Relaxed structures: Pm-3m NbIr3(110) on Pnma LaScO3(100)

2 cells of NbIr3(110) on 1 of LaScO3(100), with [1-10] along [001]; the film is strained by +4.0% and +3.2% in the plane and −1.4% along its normal. The learned potential PET-MAD placed the film on the substrate, for up to three pairs of terminations. DFT then relaxed up to 6 Å on each side of the interface, with the rest of the substrate held and the rest of the film rigid, and the same atoms of each slab alone.

The interface (30 Ir, 14 La, 10 Nb, 42 O and 14 Sc atoms), relaxed in r2SCAN+rVV10:
110
Lattice="5.6724 0 0 0 8.0829 0 0 0 46.08" pbc="T T F"
O 3.719 0.116 6.602
O 3.719 3.926 6.599
O 0.506 2.023 7.232
La 2.951 6.065 7.318
Sc 5.505 0.099 7.539
Sc 5.503 3.946 7.538
La 2.805 2.026 7.63
O 5.271 6.064 7.617
O 1.635 4.442 8.635
O 1.635 7.681 8.636
O 4.559 0.4 9.253
O 4.556 3.637 9.252
La 0.1 6.063 10.079
O 2.276 2.022 10.152
Sc 2.808 0.011 10.341
Sc 2.808 4.032 10.342
O 3.377 6.063 10.473
La 5.62 2.022 10.653
O 1.157 4.469 11.539
O 1.157 7.655 11.539
O 3.993 0.427 12.071
O 3.993 3.614 12.071
La 2.774 6.062 12.998
O 0.564 2.021 13.064
Sc 0 0 13.251
Sc 0 4.041 13.251
O 5.108 6.062 13.439
La 2.898 2.021 13.505
O 1.679 4.469 14.432
O 1.679 7.655 14.432
O 4.516 0.427 14.964
O 4.516 3.614 14.964
La 0.062 6.062 15.891
O 2.272 2.021 15.957
Sc 2.836 0 16.145
Sc 2.836 4.041 16.145
O 3.4 6.062 16.332
La 5.61 2.021 16.398
O 1.157 4.469 17.325
O 1.157 7.655 17.325
O 3.993 0.427 17.857
O 3.993 3.614 17.857
O 0.564 2.021 18.85
La 2.774 6.062 18.784
Sc 0 0 19.038
Sc 0 4.041 19.038
O 5.108 6.062 19.226
La 2.898 2.021 19.291
O 1.679 4.469 20.218
O 1.679 7.655 20.218
O 4.509 0.406 20.751
O 4.509 3.635 20.751
O 2.31 2.021 21.741
La 0.033 6.062 21.703
Sc 2.823 0.003 21.916
Sc 2.823 4.038 21.916
O 3.333 6.062 22.114
La 5.633 2.021 22.158
O 1.1 4.378 23.039
O 1.1 7.746 23.039
O 3.929 0.38 23.7
O 3.929 3.662 23.7
O 0.439 2.021 24.538
La 2.866 6.062 24.54
O 5.168 6.062 24.636
Sc 5.668 4.084 24.751
Sc 5.668 8.04 24.751
La 2.808 2.021 25.037
O 1.821 4.215 25.711
O 1.821 7.909 25.712
Nb 1.637 4.111 27.638
Nb 1.636 8.013 27.638
Ir 4.529 4.065 27.666
Ir 4.528 8.058 27.666
Ir 0.268 2.02 28.727
Ir 3.05 2.021 28.678
Ir 0.265 6.061 28.785
Ir 3.082 6.061 28.762
Nb 4.511 0.035 30.232
Nb 4.511 4.005 30.232
Ir 1.685 0.009 30.265
Ir 1.685 4.031 30.265
Ir 0.261 2.02 31.532
Ir 3.102 2.02 31.53
Ir 0.256 6.062 31.541
Ir 3.107 6.062 31.533
Ir 4.518 0 32.899
Nb 1.682 4.04 32.898
Ir 4.518 4.042 32.899
Nb 1.682 8.081 32.898
Ir 0.264 2.019 34.253
Ir 3.1 2.019 34.255
Ir 0.264 6.061 34.253
Ir 3.1 6.06 34.255
Ir 1.681 0 35.607
Nb 4.516 0.002 35.648
Ir 1.681 4.041 35.607
Nb 4.516 4.043 35.648
Ir 0.26 2.015 36.947
Ir 3.102 2.02 36.948
Ir 0.26 6.057 36.947
Ir 3.102 6.061 36.948
Ir 4.518 0 38.302
Ir 4.518 4.042 38.302
Nb 1.683 0.006 38.414
Nb 1.683 4.048 38.414
Ir 0.325 2.022 39.529
Ir 3.046 2.02 39.533
Ir 0.325 6.064 39.529
Ir 3.046 6.061 39.533

The strained slab of Pm-3m NbIr3(110) alone (30 Ir and 10 Nb atoms), relaxed in r2SCAN+rVV10:
40
Lattice="5.6724 0 0 0 8.0829 0 0 0 25.6" pbc="T T F"
Nb 1.583 0.003 6.879
Ir 4.417 0.002 6.895
Nb 1.583 4.044 6.879
Ir 4.417 4.043 6.895
Ir 0.191 2.023 7.934
Ir 2.973 2.023 7.934
Ir 0.191 6.064 7.934
Ir 2.973 6.065 7.934
Ir 1.581 0.003 9.386
Nb 4.418 0.004 9.418
Ir 1.581 4.045 9.386
Nb 4.418 4.045 9.418
Ir 0.164 2.024 10.73
Ir 2.999 2.024 10.731
Ir 0.164 6.065 10.73
Ir 2.999 6.065 10.731
Nb 1.582 0.003 12.099
Ir 4.418 0.004 12.1
Nb 1.582 4.044 12.099
Ir 4.418 4.046 12.1
Ir 0.164 2.024 13.454
Ir 3 2.023 13.456
Ir 0.164 6.065 13.454
Ir 3 6.065 13.456
Ir 1.581 0.004 14.808
Nb 4.417 0.006 14.849
Ir 1.581 4.045 14.808
Nb 4.417 4.047 14.849
Ir 0.161 2.02 16.148
Ir 3.003 2.024 16.149
Ir 0.161 6.061 16.148
Ir 3.003 6.065 16.149
Ir 4.419 0.004 17.503
Ir 4.419 4.046 17.503
Nb 1.583 0.01 17.615
Nb 1.583 4.052 17.615
Ir 0.225 2.026 18.729
Ir 2.946 2.024 18.734
Ir 0.225 6.068 18.729
Ir 2.946 6.065 18.734

The interface (30 Ir, 14 La, 10 Nb, 42 O and 14 Sc atoms), relaxed in r2SCAN+rVV10:
110
Lattice="5.6724 0 0 0 8.0829 0 0 0 46.08" pbc="T T F"
O 3.719 0.116 6.707
O 3.719 3.926 6.704
O 0.506 2.023 7.338
La 2.951 6.065 7.423
Sc 5.505 0.099 7.644
Sc 5.503 3.946 7.643
La 2.805 2.026 7.735
O 5.271 6.064 7.723
O 1.635 4.442 8.74
O 1.635 7.681 8.741
O 4.559 0.4 9.358
O 4.556 3.637 9.357
La 0.1 6.063 10.184
O 2.276 2.022 10.257
Sc 2.808 0.011 10.447
Sc 2.808 4.032 10.448
O 3.377 6.063 10.578
La 5.62 2.022 10.759
O 1.157 4.469 11.644
O 1.157 7.655 11.644
O 3.993 0.427 12.177
O 3.993 3.614 12.177
La 2.774 6.062 13.103
O 0.564 2.021 13.169
Sc 0 0 13.357
Sc 0 4.041 13.357
O 5.108 6.062 13.545
La 2.898 2.021 13.611
O 1.679 4.469 14.537
O 1.679 7.655 14.537
O 4.516 0.427 15.07
O 4.516 3.614 15.07
La 0.062 6.062 15.996
O 2.272 2.021 16.062
Sc 2.836 0 16.25
Sc 2.836 4.041 16.25
O 3.4 6.062 16.438
La 5.61 2.021 16.504
O 1.157 4.469 17.43
O 1.157 7.655 17.43
O 3.993 0.427 17.963
O 3.993 3.614 17.963
La 2.774 6.062 18.889
O 0.564 2.021 18.955
Sc 0 0 19.143
Sc 0 4.041 19.143
O 5.108 6.062 19.331
La 2.898 2.021 19.397
O 1.679 4.469 20.323
O 1.679 7.655 20.323
O 4.515 0.415 20.848
O 4.515 3.627 20.848
La 0.048 6.062 21.834
O 2.316 2.021 21.862
Sc 2.837 4.043 22.009
Sc 2.837 8.082 22.009
O 3.348 6.062 22.2
La 5.629 2.021 22.258
O 1.148 4.376 23.17
O 1.148 7.749 23.17
O 3.963 0.378 23.772
O 3.963 3.664 23.772
O 0.42 2.021 24.648
La 2.864 6.062 24.638
O 5.197 6.062 24.667
Sc 5.667 4.091 24.857
Sc 5.667 8.034 24.857
La 2.745 2.021 25.058
O 1.9 4.212 25.909
O 1.901 7.913 25.909
Ir 3.412 4.073 27.545
Ir 3.412 8.053 27.544
Ir 0.705 4.071 27.603
Ir 0.705 8.055 27.602
Nb 4.864 2.021 28.671
Nb 4.89 6.064 28.682
Ir 2.046 2.022 28.874
Ir 2.049 6.063 28.914
Ir 0.619 0.01 30.213
Ir 3.466 0.011 30.184
Ir 0.622 4.034 30.214
Ir 3.465 4.032 30.185
Nb 2.042 2.022 31.505
Ir 4.876 2.022 31.523
Nb 2.042 6.063 31.513
Ir 4.879 6.063 31.525
Ir 0.625 0.001 32.881
Ir 3.461 0.001 32.883
Ir 0.625 4.043 32.881
Ir 3.461 4.042 32.883
Ir 2.043 2.024 34.237
Nb 4.879 2.022 34.237
Ir 2.043 6.065 34.237
Nb 4.879 6.063 34.237
Ir 0.628 4.04 35.603
Ir 3.459 4.041 35.603
Ir 0.628 8.082 35.603
Ir 3.459 8.082 35.603
Nb 2.039 2.02 36.944
Ir 4.88 2.022 36.936
Nb 2.039 6.062 36.944
Ir 4.88 6.064 36.936
Ir 0.604 4.04 38.409
Ir 3.483 4.04 38.406
Ir 0.604 8.082 38.409
Ir 3.483 8.082 38.406
Ir 2.047 2.021 39.469
Nb 4.883 2.021 39.459
Ir 2.047 6.063 39.469
Nb 4.883 6.062 39.459

The strained slab of Pm-3m NbIr3(110) alone (30 Ir and 10 Nb atoms), relaxed in r2SCAN+rVV10:
40
Lattice="5.6724 0 0 0 8.0829 0 0 0 25.6" pbc="T T F"
Ir 0.528 0.006 6.875
Ir 3.471 0.006 6.876
Ir 0.528 4.048 6.875
Ir 3.471 4.047 6.876
Nb 4.834 2.027 8.029
Nb 4.834 6.069 8.029
Ir 1.998 2.026 8.113
Ir 1.998 6.067 8.113
Ir 0.595 0.005 9.468
Ir 3.403 0.005 9.468
Ir 0.595 4.046 9.468
Ir 3.403 4.046 9.468
Nb 1.998 2.027 10.78
Ir 4.835 2.026 10.809
Nb 1.998 6.068 10.78
Ir 4.835 6.068 10.809
Ir 0.581 0.005 12.143
Ir 3.417 0.005 12.145
Ir 0.581 4.047 12.143
Ir 3.417 4.046 12.145
Ir 1.998 2.028 13.5
Nb 4.835 2.026 13.499
Ir 1.998 6.069 13.5
Nb 4.835 6.067 13.499
Ir 0.583 0.003 14.865
Ir 3.415 0.003 14.865
Ir 0.583 4.044 14.865
Ir 3.415 4.045 14.865
Nb 1.995 2.024 16.206
Ir 4.835 2.026 16.198
Nb 1.995 6.066 16.206
Ir 4.835 6.068 16.198
Ir 0.56 0.003 17.671
Ir 3.438 0.003 17.668
Ir 0.56 4.045 17.671
Ir 3.438 4.044 17.668
Ir 2.003 2.025 18.731
Nb 4.839 2.025 18.721
Ir 2.003 6.067 18.731
Nb 4.839 6.066 18.721
